Relaxed surfaces of NiZrB2O6 (R-3)

Miller indices refer to the conventional cell with roughly a = 4.8 Å, c = 14.9 Å. A slab's termination, or an adsorbate's site, needn't be the most stable one. Unless it was free, the lattice is the bulk crystal's, which may come from another functional.

A (01-12) slab (12 B, 6 Ni, 36 O and 6 Zr atoms), relaxed in r2SCAN+U:
60
Lattice="5.7127 0 0 0 9.4813 0 0 0 27.9218" pbc="T T F"
O 4.715 1.128 8.759
O 4.715 5.868 8.759
B 4.656 4.579 9.131
B 4.656 9.32 9.131
O 0.072 3.764 9.335
O 0.072 8.505 9.335
O 3.466 3.98 9.551
O 3.466 8.721 9.552
Zr 4.612 2.357 10.314
Zr 4.612 7.098 10.314
Ni 1.728 4.715 10.388
Ni 1.728 9.456 10.389
O 2.692 1.694 11.014
O 2.692 6.435 11.013
O 0.027 0.781 11.244
O 0.027 5.522 11.243
B 2.167 2.364 12.105
O 2.212 3.744 12.129
B 2.167 7.105 12.105
O 2.212 8.484 12.129
B 5.156 0.017 12.226
O 5.13 3.386 12.165
B 5.156 4.758 12.226
O 5.13 8.126 12.165
O 4.507 0.689 13.244
O 1.678 1.683 13.193
O 4.507 5.43 13.244
O 1.678 6.423 13.193
Zr 2.668 0 13.961
Ni 5.524 2.37 13.961
Zr 2.668 4.741 13.961
Ni 5.524 7.111 13.961
O 3.658 3.058 14.729
O 0.829 4.051 14.678
O 3.658 7.799 14.729
O 0.829 8.792 14.678
B 0.18 4.724 15.695
B 0.18 9.464 15.695
O 3.124 0.997 15.793
O 0.206 1.355 15.757
B 3.169 2.376 15.817
O 3.124 5.738 15.793
O 0.206 6.096 15.757
B 3.169 7.117 15.817
O 5.309 3.959 16.678
O 5.309 8.7 16.678
O 2.644 3.046 16.908
O 2.644 7.787 16.908
Ni 3.608 0.026 17.533
Ni 3.608 4.766 17.533
Zr 0.724 2.383 17.607
Zr 0.725 7.124 17.608
O 1.87 0.76 18.37
O 1.87 5.501 18.37
O 5.264 0.976 18.587
O 5.264 5.717 18.587
B 0.68 0.161 18.791
B 0.68 4.902 18.791
O 0.621 3.613 19.163
O 0.621 8.354 19.163

A (0001) slab (12 B, 6 Ni, 36 O and 6 Zr atoms), relaxed in r2SCAN+U:
60
Lattice="4.7407 0 0 0 8.2111 0 0 0 30.0431" pbc="T T F"
Ni 4.714 8.155 8.074
O 0.799 1.538 8.564
O 2.935 8.087 8.641
O 3.427 2.569 8.694
B 0.027 2.708 8.658
O 1.017 6.722 8.678
B 2.391 6.815 8.711
O 0.676 3.867 8.84
O 3.174 5.741 8.794
Zr 2.379 1.525 10.019
Zr 4.73 5.34 10.008
O 1.404 0.008 11.198
O 4.072 1.182 11.204
O 1.641 2.934 11.342
O 3.719 4.06 11.316
O 1.688 5.318 11.306
O 4.083 7.008 11.252
B 0.027 8.19 11.259
B 2.346 4.125 11.363
Ni 4.724 2.72 12.548
Ni 2.388 6.862 12.479
O 3.067 0.178 13.742
O 0.992 1.354 13.747
B 2.368 1.362 13.722
B 0.003 5.48 13.726
O 3.049 2.557 13.758
O 0.689 4.284 13.763
O 3.366 5.475 13.757
O 0.691 6.672 13.758
Zr 0 0 15.022
Zr 2.37 4.105 15.022
O 4.05 1.538 16.286
O 1.375 2.736 16.287
B 4.738 2.73 16.318
O 4.051 3.926 16.281
O 1.691 5.653 16.287
B 2.373 6.849 16.321
O 3.749 6.856 16.297
O 1.674 8.032 16.301
Ni 0.017 5.49 17.496
Ni 2.352 1.348 17.565
O 3.053 2.892 18.737
B 2.394 4.085 18.682
O 1.022 4.151 18.729
O 3.1 5.276 18.704
B 4.713 0.02 18.783
O 0.658 1.202 18.791
O 0.668 7.029 18.838
O 3.336 8.203 18.846
Zr 0.01 2.87 20.037
Zr 2.36 6.686 20.023
O 1.569 2.47 21.248
O 4.066 4.342 21.207
B 2.351 1.396 21.333
O 1.807 0.124 21.403
O 3.725 1.488 21.368
B 4.714 5.502 21.386
O 1.314 5.643 21.35
O 3.941 6.671 21.478
Ni 0.028 0.052 21.968

A (10-14) slab (16 B, 8 Ni, 48 O and 8 Zr atoms), relaxed in r2SCAN+U:
80
Lattice="8.8081 0 0 3.7051 7.9909 0 0 0 24.9487" pbc="T T F"
O 9.619 2.359 7.512
O 7.068 6.354 7.512
O 5.562 1.648 7.585
O 3.011 5.643 7.585
O 7.515 0.368 8.21
O 2.897 0.616 8.192
B 9.947 3.481 8.205
O 4.963 4.363 8.21
O 9.154 4.611 8.192
B 7.396 7.477 8.205
B 6.691 1.52 8.261
B 4.14 5.515 8.261
Zr 0.763 0.575 8.45
Ni 4.008 2.485 8.384
Zr 7.019 4.571 8.45
Ni 10.264 6.48 8.384
O 7.183 2.57 9.089
O 2.233 3.411 9.086
O 4.632 6.565 9.089
O 8.49 7.406 9.086
O 0.678 1.262 10.337
O 4.557 2.1 10.334
O 6.934 5.258 10.337
O 10.813 6.096 10.334
Zr 4.655 0.127 11.031
Zr 2.103 4.122 11.031
O 6.749 0.332 11.073
Ni 7.732 2.166 11.075
B 4.955 3.176 11.097
O 8.794 3.983 11.094
O 4.197 4.327 11.073
Ni 5.181 6.161 11.075
B 11.212 7.172 11.097
O 6.242 7.979 11.094
B 1.794 1.134 11.162
B 8.051 5.13 11.162
O 2.171 2.199 11.928
O 6.053 3.078 11.911
O 8.427 6.195 11.928
O 3.502 7.073 11.911
O 4.519 0.861 13.038
O 8.402 1.74 13.02
O 10.776 4.857 13.038
O 5.85 5.735 13.02
B 8.778 2.805 13.787
B 6.227 6.801 13.787
B 5.617 0.763 13.851
Ni 2.84 1.773 13.874
O 3.824 3.607 13.876
Zr 5.918 3.812 13.918
O 8.035 3.951 13.855
B 3.066 4.758 13.852
Ni 9.097 5.769 13.874
O 10.08 7.603 13.876
Zr 12.174 7.808 13.918
O 5.484 7.947 13.855
O 6.016 1.839 14.615
O 9.895 2.677 14.612
O 3.464 5.834 14.615
O 7.343 6.672 14.612
O 8.339 0.528 15.863
O 3.389 1.37 15.86
O 5.788 4.524 15.863
O 9.646 5.365 15.86
Zr 9.81 3.364 16.499
Zr 7.258 7.359 16.499
Ni 6.565 1.454 16.565
Ni 4.013 5.45 16.565
B 0.625 0.458 16.744
B 3.881 2.419 16.688
O 3.058 3.572 16.739
B 6.882 4.453 16.744
B 10.138 6.415 16.688
O 9.314 7.567 16.739
O 7.675 3.324 16.757
O 5.124 7.319 16.757
O 0.953 1.581 17.437
O 5.01 2.292 17.363
O 7.21 5.576 17.437
O 11.267 6.287 17.363

A (11-26) slab (24 B, 12 Ni, 72 O and 12 Zr atoms), relaxed in r2SCAN+U:
120
Lattice="8.2111 0 0 -2.737 13.8011 0 0 0 27.3554" pbc="T T F"
O 5.283 0.959 8.864
O -0.191 7.859 8.863
O 2.667 1.186 9.14
B 0.797 6.894 9.061
O 5.404 8.087 9.14
B 3.534 13.795 9.061
O 7.561 0.393 9.196
O 2.087 7.294 9.196
O 0.21 5.652 9.274
O 2.947 12.552 9.273
O 5.325 4.785 9.47
O -0.149 11.686 9.47
Ni 5.377 2.77 9.571
Ni -0.097 9.671 9.571
Zr 6.526 6.493 9.666
Zr 1.052 13.394 9.666
O 2.953 4.684 9.867
O 5.69 11.585 9.867
B 2.655 2.116 10.134
B 4.11 5.225 10.106
B 5.392 9.017 10.134
B -1.364 12.125 10.106
O 1.453 2.551 10.645
O 4.19 9.452 10.645
O 3.856 2.381 10.804
O -1.618 9.282 10.804
Zr 0.095 0.98 10.931
O 6.875 2.634 10.876
Zr 2.832 7.881 10.931
O 1.401 9.535 10.876
Ni 1.399 4.6 11.037
O 4.353 6.338 10.971
Ni 4.136 11.5 11.038
O -1.122 13.238 10.971
O -1.157 6.538 11.595
O 1.236 6.588 11.616
O 1.58 13.439 11.595
O 3.973 13.488 11.616
B 6.852 3.58 11.881
B 1.378 10.48 11.881
B 5.524 0.136 12.096
B 0.05 7.037 12.096
O 5.64 4.023 12.377
O -0.182 4.067 12.398
O 0.166 10.923 12.377
O 2.555 10.967 12.398
O 2.743 4.339 12.734
O 5.48 11.24 12.734
Ni 5.458 6.069 12.849
Ni -0.016 12.969 12.849
Zr 4.04 2.715 12.881
Zr -1.435 9.615 12.881
O 5.462 1.145 13.016
O -0.012 8.045 13.016
O 0.16 1.238 13.112
O 2.543 1.249 13.095
O 2.897 8.138 13.112
O 5.28 8.149 13.095
B 1.348 1.684 13.629
B 4.085 8.584 13.629
B 2.758 5.297 13.726
B 5.495 12.198 13.726
O 3.945 5.744 14.243
O -1.529 12.644 14.243
O 1.562 5.733 14.26
O 6.854 5.836 14.339
O 4.299 12.633 14.26
O 1.38 12.737 14.339
Ni 6.859 0.912 14.506
Zr 0.066 4.267 14.474
Ni 1.385 7.813 14.506
Zr 2.803 11.167 14.474
O 1.363 2.642 14.621
O 4.1 9.543 14.621
O 4.287 2.915 14.957
O 6.676 2.958 14.978
O -1.187 9.815 14.957
O 1.202 9.859 14.978
B 6.793 6.845 15.26
B 1.319 13.746 15.26
B 5.465 3.402 15.475
B -0.009 10.302 15.474
O 2.87 0.394 15.739
O 5.607 7.294 15.74
O 5.263 0.443 15.761
O -0.211 7.344 15.761
Ni 2.706 2.382 16.318
Ni 5.443 9.282 16.318
O 7.964 0.644 16.385
Zr 4.011 6.001 16.425
O 2.49 7.544 16.384
Zr -1.463 12.901 16.425
O 5.442 4.347 16.479
O -0.032 11.247 16.479
O 0.249 4.6 16.552
O 2.986 11.501 16.552
O 2.652 4.43 16.71
O 5.389 11.33 16.71
B -0.004 1.756 17.249
B 1.45 4.865 17.222
B 2.733 8.657 17.249
B 4.187 11.766 17.222
O 1.153 2.297 17.489
O 3.89 9.198 17.489
Zr 5.79 0.488 17.689
Zr 0.316 7.389 17.689
Ni 6.94 4.211 17.785
Ni 1.466 11.112 17.785
O 6.992 2.196 17.885
O 1.518 9.097 17.885
O 3.895 1.33 18.082
O -1.579 8.23 18.082
O 1.439 5.795 18.215
O 4.756 6.588 18.16
O 4.176 12.696 18.215
O -0.718 13.489 18.159
B 3.309 0.087 18.294
B 6.046 6.988 18.294
O -1.177 6.023 18.492
O 1.56 12.923 18.492
